Relaxed structures: Pnma Co2Si(001) on Fm-3m Pd(111)

3 cells of Co2Si(001) on 8 of Pd(111), with [100] along [1-21]; the film is strained by +0.4% and −0.5% in the plane and +0.2% along its normal. The learned potential PET-MAD placed the film on the substrate, for up to three pairs of terminations. DFT then relaxed up to 6 Å on each side of the interface, with the rest of the substrate held and the rest of the film rigid, and the same atoms of each slab alone.

The strained slab of Pnma Co2Si(001) alone (48 Co and 24 Si atoms), relaxed in r2SCAN+rVV10:
72
Lattice="0 4.7731 0 -11.023 0 0 0 0 25.92" pbc="T T F"
Co -7.356 3.583 6.583
Co -3.682 3.583 6.583
Co -0.008 3.583 6.583
Si -7.356 1.139 6.743
Si -3.682 1.139 6.742
Si -0.008 1.139 6.742
Co -9.194 2.325 7.545
Co -5.519 2.325 7.545
Co -1.845 2.325 7.545
Co -9.194 4.756 7.844
Co -5.519 4.756 7.844
Co -1.845 4.756 7.844
Si -7.356 3.618 8.774
Si -3.682 3.618 8.774
Si -0.008 3.618 8.774
Co -7.356 1.305 9.054
Co -3.682 1.305 9.054
Co -0.008 1.305 9.054
Co -9.194 2.934 9.92
Co -5.519 2.934 9.92
Co -1.845 2.934 9.92
Si -9.194 0.651 10.179
Si -5.519 0.651 10.179
Si -1.845 0.651 10.179
Co -7.356 4.312 11.009
Co -3.682 4.312 11.009
Co -0.008 4.312 11.009
Co -7.356 1.922 11.441
Co -3.682 1.922 11.441
Co -0.008 1.922 11.441
Si -9.194 3.07 12.22
Si -5.519 3.07 12.22
Si -1.845 3.07 12.22
Co -9.194 0.561 12.507
Co -5.519 0.561 12.507
Co -1.845 0.561 12.507
Co -7.356 3.688 13.413
Co -3.682 3.688 13.413
Co -0.008 3.688 13.413
Si -7.356 1.179 13.7
Si -3.682 1.179 13.7
Si -0.008 1.179 13.7
Co -9.194 2.304 14.464
Co -5.519 2.304 14.464
Co -1.845 2.304 14.464
Co -9.193 4.688 14.896
Co -5.519 4.688 14.896
Co -1.845 4.688 14.896
Si -7.356 3.595 15.715
Si -3.682 3.595 15.715
Si -0.007 3.595 15.715
Co -7.358 1.317 15.997
Co -3.684 1.317 15.997
Co -0.009 1.317 15.997
Co -9.194 2.947 16.835
Co -5.52 2.947 16.835
Co -1.846 2.947 16.835
Si -9.195 0.627 17.097
Si -5.521 0.627 17.097
Si -1.846 0.627 17.097
Co -7.359 4.3 18.013
Co -3.685 4.3 18.013
Co -0.011 4.3 18.013
Co -7.358 1.945 18.368
Co -3.684 1.945 18.368
Co -0.009 1.945 18.368
Si -9.197 3.188 19.131
Si -5.522 3.188 19.131
Si -1.848 3.188 19.131
Co -9.194 0.736 19.279
Co -5.52 0.736 19.279
Co -1.845 0.736 19.279
